Relaxed surfaces of Zr6ON5 (C2/m)

Miller indices refer to the conventional cell with roughly a = 5.7 Å, b = 9.8 Å, c = 5.7 Å, beta = 109.6°. A slab's termination, or an adsorbate's site, needn't be the most stable one. Unless it was free, the lattice is the bulk crystal's, which may come from another functional.

A (131) slab with H added as an adsorbate (1 H, 20 N, 4 O and 24 Zr atoms), relaxed in RPBE with the first 24 atoms held:
49
Lattice="7.3114 0 0 2.9197 8.7798 0 0 0 22.0875" pbc="T T F"
N 5.154 0.716 6.236
N 3.659 3.68 6.241
N 6.608 5.139 6.221
N 0.762 2.197 6.282
O 2.202 6.58 6.347
N 5.124 8.049 6.251
Zr 2.983 1.469 6.447
Zr 5.812 2.915 6.441
Zr 1.44 4.282 6.44
Zr 4.498 5.814 6.429
Zr 7.239 7.388 6.446
Zr 0.078 0.113 6.453
Zr 6.61 5.127 8.548
Zr 5.189 0.706 8.639
O 2.925 1.474 8.645
N 5.842 2.938 8.645
Zr 3.7 3.74 8.64
N 1.488 4.386 8.604
N 4.389 5.857 8.621
N 7.317 7.324 8.618
N 2.95 8.778 8.614
Zr 7.981 2.234 8.681
Zr 9.491 6.582 8.711
Zr 5.098 7.971 8.651
Zr 0.011 0.003 10.875
Zr 5.817 2.864 10.944
N 3.664 3.66 10.948
Zr 1.506 4.375 10.893
O 6.567 5.124 10.928
Zr 4.333 5.875 10.94
Zr 7.348 7.38 10.944
N 5.127 0.738 10.963
N 8.021 2.208 10.985
N 9.495 6.587 10.971
N 5.122 8.035 10.977
Zr 2.91 1.463 11.056
Zr 3.689 3.651 13.148
Zr 9.438 6.486 13.127
Zr 5.203 8.016 13.148
Zr 5.007 0.779 13.153
Zr 0.779 2.3 13.152
O 7.31 0.004 13.25
N 5.867 2.933 13.306
N 8.74 4.399 13.262
N 4.387 5.863 13.298
N 7.293 7.301 13.305
N 2.899 1.459 13.395
Zr 6.52 5.119 13.487
H 6.561 5.114 15.397

A (131) slab with H added as an adsorbate (1 H, 20 N, 4 O and 24 Zr atoms), relaxed in RPBE with the first 24 atoms held:
49
Lattice="7.3114 0 0 2.9197 8.7798 0 0 0 22.0875" pbc="T T F"
N 5.154 0.716 6.236
N 3.659 3.68 6.241
N 6.608 5.139 6.221
N 0.762 2.197 6.282
O 2.202 6.58 6.347
N 5.124 8.049 6.251
Zr 2.983 1.469 6.447
Zr 5.812 2.915 6.441
Zr 1.44 4.282 6.44
Zr 4.498 5.814 6.429
Zr 7.239 7.388 6.446
Zr 0.078 0.113 6.453
Zr 6.61 5.127 8.548
Zr 5.189 0.706 8.639
O 2.925 1.474 8.645
N 5.842 2.938 8.645
Zr 3.7 3.74 8.64
N 1.488 4.386 8.604
N 4.389 5.857 8.621
N 7.317 7.324 8.618
N 2.95 8.778 8.614
Zr 7.981 2.234 8.681
Zr 9.491 6.582 8.711
Zr 5.098 7.971 8.651
Zr 0.019 0.017 10.847
Zr 1.528 4.361 10.909
Zr 7.353 7.405 10.913
N 5.128 0.728 11.028
Zr 2.919 1.475 11.044
N 8.029 2.201 10.981
Zr 5.806 2.826 10.975
N 3.668 3.651 10.956
O 6.566 5.138 10.964
Zr 4.281 5.869 10.962
N 9.477 6.596 11.026
N 5.119 8.03 10.98
O 0.123 0.078 13.073
Zr 8.074 2.304 13.145
Zr 6.513 5.086 13.144
Zr 5.17 7.978 13.132
Zr 3.698 3.661 13.169
Zr 9.368 6.54 13.239
N 7.19 7.241 13.182
Zr 5.056 0.684 13.286
N 8.736 4.415 13.326
N 2.933 1.427 13.364
N 5.856 2.883 13.362
N 4.353 5.868 13.351
H 8.819 8.135 14.811

A (131) slab with N added as an adsorbate (21 N, 4 O and 24 Zr atoms), relaxed in RPBE with the first 24 atoms held:
49
Lattice="7.3114 0 0 2.9197 8.7798 0 0 0 22.0875" pbc="T T F"
N 5.154 0.716 6.236
N 3.659 3.68 6.241
N 6.608 5.139 6.221
N 0.762 2.197 6.282
O 2.202 6.58 6.347
N 5.124 8.049 6.251
Zr 2.983 1.469 6.447
Zr 5.812 2.915 6.441
Zr 1.44 4.282 6.44
Zr 4.498 5.814 6.429
Zr 7.239 7.388 6.446
Zr 0.078 0.113 6.453
Zr 6.61 5.127 8.548
Zr 5.189 0.706 8.639
O 2.925 1.474 8.645
N 5.842 2.938 8.645
Zr 3.7 3.74 8.64
N 1.488 4.386 8.604
N 4.389 5.857 8.621
N 7.317 7.324 8.618
N 2.95 8.778 8.614
Zr 7.981 2.234 8.681
Zr 9.491 6.582 8.711
Zr 5.098 7.971 8.651
N 3.665 3.667 10.947
Zr 1.506 4.354 10.913
Zr 4.382 5.888 10.9
Zr 7.294 7.411 10.903
Zr 2.98 8.771 10.896
N 5.133 0.728 10.976
N 8.012 2.205 11.004
Zr 5.806 2.866 10.96
O 6.579 5.114 10.993
N 9.494 6.578 10.971
N 5.116 8.039 11.044
Zr 2.902 1.436 11.067
Zr 3.676 3.642 13.13
N 4.258 5.791 13.087
Zr 9.462 6.477 13.096
N 7.445 7.379 13.102
Zr 5.031 0.792 13.158
Zr 0.783 2.297 13.181
N 8.736 4.404 13.305
O 2.939 8.755 13.263
N 2.92 1.409 13.402
N 5.859 2.931 13.355
Zr 5.25 7.861 13.589
Zr 6.482 5.246 13.666
N 5.853 6.562 15.007

A (131) slab (20 N, 4 O and 24 Zr atoms), relaxed in RPBE with the first 24 atoms held:
48
Lattice="7.3114 0 0 2.9197 8.7798 0 0 0 22.0875" pbc="T T F"
N 5.154 0.716 6.236
N 3.659 3.68 6.241
N 6.608 5.139 6.221
N 0.762 2.197 6.282
O 2.202 6.58 6.347
N 5.124 8.049 6.251
Zr 2.983 1.469 6.447
Zr 5.812 2.915 6.441
Zr 1.44 4.282 6.44
Zr 4.498 5.814 6.429
Zr 7.239 7.388 6.446
Zr 0.078 0.113 6.453
Zr 6.61 5.127 8.548
Zr 5.189 0.706 8.639
O 2.925 1.474 8.645
N 5.842 2.938 8.645
Zr 3.7 3.74 8.64
N 1.488 4.386 8.604
N 4.389 5.857 8.621
N 7.317 7.324 8.618
N 2.95 8.778 8.614
Zr 7.981 2.234 8.681
Zr 9.491 6.582 8.711
Zr 5.098 7.971 8.651
Zr 0.014 0.01 10.878
N 3.668 3.652 10.944
Zr 1.526 4.354 10.898
O 6.578 5.124 10.946
Zr 7.335 7.398 10.947
N 5.12 0.735 10.964
Zr 2.901 1.46 11.043
N 8.027 2.202 10.98
Zr 5.815 2.849 10.957
Zr 4.317 5.883 10.952
N 9.479 6.588 10.97
N 5.112 8.043 10.972
Zr 8.068 2.304 13.145
Zr 3.7 3.675 13.146
Zr 6.524 5.12 13.141
Zr 9.435 6.483 13.131
Zr 5.193 7.984 13.142
Zr 5.012 0.774 13.158
O 7.311 0.006 13.252
N 8.748 4.393 13.298
N 7.303 7.318 13.341
N 2.902 1.453 13.369
N 5.853 2.91 13.351
N 4.362 5.868 13.351

A (10-1) slab with H added as an adsorbate (1 H, 20 N, 4 O and 24 Zr atoms), relaxed in RPBE with the first 24 atoms held:
49
Lattice="6.5374 0 0 0 9.8171 0 0 0 22.1326" pbc="T T F"
N 4.905 4.909 6.223
N 1.643 1.64 6.283
N 4.899 1.637 6.265
O 1.643 4.909 6.324
N 1.643 8.177 6.283
N 4.899 8.18 6.265
Zr 0.003 0 6.476
Zr 3.274 0 6.461
Zr 3.329 3.206 6.466
Zr 6.474 3.215 6.457
Zr 3.329 6.611 6.466
Zr 6.474 6.602 6.457
Zr 4.907 4.909 8.543
N 3.27 3.272 8.646
N 3.27 6.545 8.646
N 0.013 0 8.654
O 3.261 0 8.684
Zr 1.597 1.69 8.66
Zr 4.949 1.683 8.664
N 0.009 3.298 8.663
Zr 1.642 4.909 8.721
N 0.009 6.519 8.663
Zr 1.597 8.127 8.66
Zr 4.949 8.134 8.664
Zr 0.024 0 10.931
Zr 3.244 3.231 10.944
O 4.918 4.909 10.949
Zr 3.244 6.586 10.944
N 1.639 1.639 10.968
N 4.921 1.648 10.988
Zr 0.043 3.233 10.96
N 1.644 4.909 10.99
Zr 0.043 6.584 10.96
N 1.639 8.178 10.968
N 4.921 8.169 10.988
Zr 3.271 0 11.109
Zr 1.721 1.656 13.167
Zr 4.845 1.682 13.174
Zr 1.65 4.909 13.159
Zr 4.845 8.135 13.174
Zr 1.721 8.161 13.167
N 3.299 3.276 13.309
N 6.535 3.285 13.29
N 3.299 6.541 13.309
N 6.535 6.532 13.29
O 0.005 0 13.35
N 3.294 0 13.455
Zr 4.929 4.909 13.513
H 4.906 4.909 15.423

A (10-1) slab with H added as an adsorbate (1 H, 20 N, 4 O and 24 Zr atoms), relaxed in RPBE with the first 24 atoms held:
49
Lattice="6.5374 0 0 0 9.8171 0 0 0 22.1326" pbc="T T F"
N 4.905 4.909 6.223
N 1.643 1.64 6.283
N 4.899 1.637 6.265
O 1.643 4.909 6.324
N 1.643 8.177 6.283
N 4.899 8.18 6.265
Zr 0.003 0 6.476
Zr 3.274 0 6.461
Zr 3.329 3.206 6.466
Zr 6.474 3.215 6.457
Zr 3.329 6.611 6.466
Zr 6.474 6.602 6.457
Zr 4.907 4.909 8.543
N 3.27 3.272 8.646
N 3.27 6.545 8.646
N 0.013 0 8.654
O 3.261 0 8.684
Zr 1.597 1.69 8.66
Zr 4.949 1.683 8.664
N 0.009 3.298 8.663
Zr 1.642 4.909 8.721
N 0.009 6.519 8.663
Zr 1.597 8.127 8.66
Zr 4.949 8.134 8.664
Zr 0.012 0 10.883
O 4.925 4.909 10.923
N 1.629 1.615 11.033
N 4.912 1.629 10.993
Zr 0.06 3.219 10.989
Zr 3.226 3.23 10.976
N 1.632 4.909 10.984
Zr 0.06 6.598 10.989
Zr 3.226 6.587 10.976
N 1.629 8.203 11.033
N 4.912 8.188 10.993
Zr 3.254 0 11.053
O 6.422 0 13.092
Zr 4.862 1.729 13.16
Zr 1.636 4.909 13.18
Zr 4.898 4.909 13.164
Zr 4.862 8.088 13.16
N 3.414 0 13.254
Zr 1.718 1.606 13.297
Zr 1.718 8.211 13.297
N 0.003 3.256 13.362
N 3.265 3.251 13.389
N 0.003 6.561 13.362
N 3.265 6.566 13.389
H 1.531 0 14.843

A (10-1) slab with N added as an adsorbate (21 N, 4 O and 24 Zr atoms), relaxed in RPBE with the first 24 atoms held:
49
Lattice="6.5374 0 0 0 9.8171 0 0 0 22.1326" pbc="T T F"
N 4.905 4.909 6.223
N 1.643 1.64 6.283
N 4.899 1.637 6.265
O 1.643 4.909 6.324
N 1.643 8.177 6.283
N 4.899 8.18 6.265
Zr 0.003 0 6.476
Zr 3.274 0 6.461
Zr 3.329 3.206 6.466
Zr 6.474 3.215 6.457
Zr 3.329 6.611 6.466
Zr 6.474 6.602 6.457
Zr 4.907 4.909 8.543
N 3.27 3.272 8.646
N 3.27 6.545 8.646
N 0.013 0 8.654
O 3.261 0 8.684
Zr 1.597 1.69 8.66
Zr 4.949 1.683 8.664
N 0.009 3.298 8.663
Zr 1.642 4.909 8.721
N 0.009 6.519 8.663
Zr 1.597 8.127 8.66
Zr 4.949 8.134 8.664
Zr 0.008 6.6 10.933
Zr 3.285 6.607 10.908
Zr 0.01 9.801 10.947
N 1.635 1.622 10.977
N 4.924 1.636 11.012
Zr 0.035 3.213 10.985
Zr 3.254 3.213 10.959
N 1.646 4.919 10.974
O 4.916 4.906 10.992
N 1.649 8.167 10.971
Zr 3.283 0.002 11.131
N 4.922 8.194 11.055
Zr 1.642 4.871 13.113
N 0.137 6.534 13.105
N 3.165 6.543 13.097
Zr 1.699 8.161 13.141
Zr 1.703 1.663 13.184
Zr 4.838 1.694 13.217
N -0.001 3.289 13.352
N 3.301 3.28 13.36
O 0.002 9.779 13.369
N 3.317 9.783 13.46
Zr 4.865 7.971 13.632
Zr 4.923 5.07 13.705
N 4.896 6.528 15.04

A (10-1) slab (20 N, 4 O and 24 Zr atoms), relaxed in RPBE with the first 24 atoms held:
48
Lattice="6.5374 0 0 0 9.8171 0 0 0 22.1326" pbc="T T F"
N 4.905 4.909 6.223
N 1.643 1.64 6.283
N 4.899 1.637 6.265
O 1.643 4.909 6.324
N 1.643 8.177 6.283
N 4.899 8.18 6.265
Zr 0.003 0 6.476
Zr 3.274 0 6.461
Zr 3.329 3.206 6.466
Zr 6.474 3.215 6.457
Zr 3.329 6.611 6.466
Zr 6.474 6.602 6.457
Zr 4.907 4.909 8.543
N 3.27 3.272 8.646
N 3.27 6.545 8.646
N 0.013 0 8.654
O 3.261 0 8.684
Zr 1.597 1.69 8.66
Zr 4.949 1.683 8.664
N 0.009 3.298 8.663
Zr 1.642 4.909 8.721
N 0.009 6.519 8.663
Zr 1.597 8.127 8.66
Zr 4.949 8.134 8.664
Zr 0.008 -0.001 10.921
O 4.92 4.907 10.947
N 1.642 1.613 10.967
N 4.918 1.639 10.984
Zr 0.052 3.216 10.975
Zr 3.239 3.218 10.967
N 1.643 4.908 10.979
Zr 0.051 6.6 10.975
Zr 3.239 6.598 10.967
N 1.642 8.202 10.968
N 4.918 8.177 10.985
Zr 3.281 -0.001 11.093
Zr 1.715 1.693 13.175
Zr 4.862 1.701 13.167
Zr 1.646 4.908 13.156
Zr 4.918 4.907 13.173
Zr 1.714 8.121 13.176
Zr 4.862 8.113 13.167
O 0.012 0 13.316
N 0.01 3.266 13.35
N 3.289 3.27 13.363
N 0.009 6.548 13.35
N 3.289 6.545 13.364
N 3.282 9.816 13.414
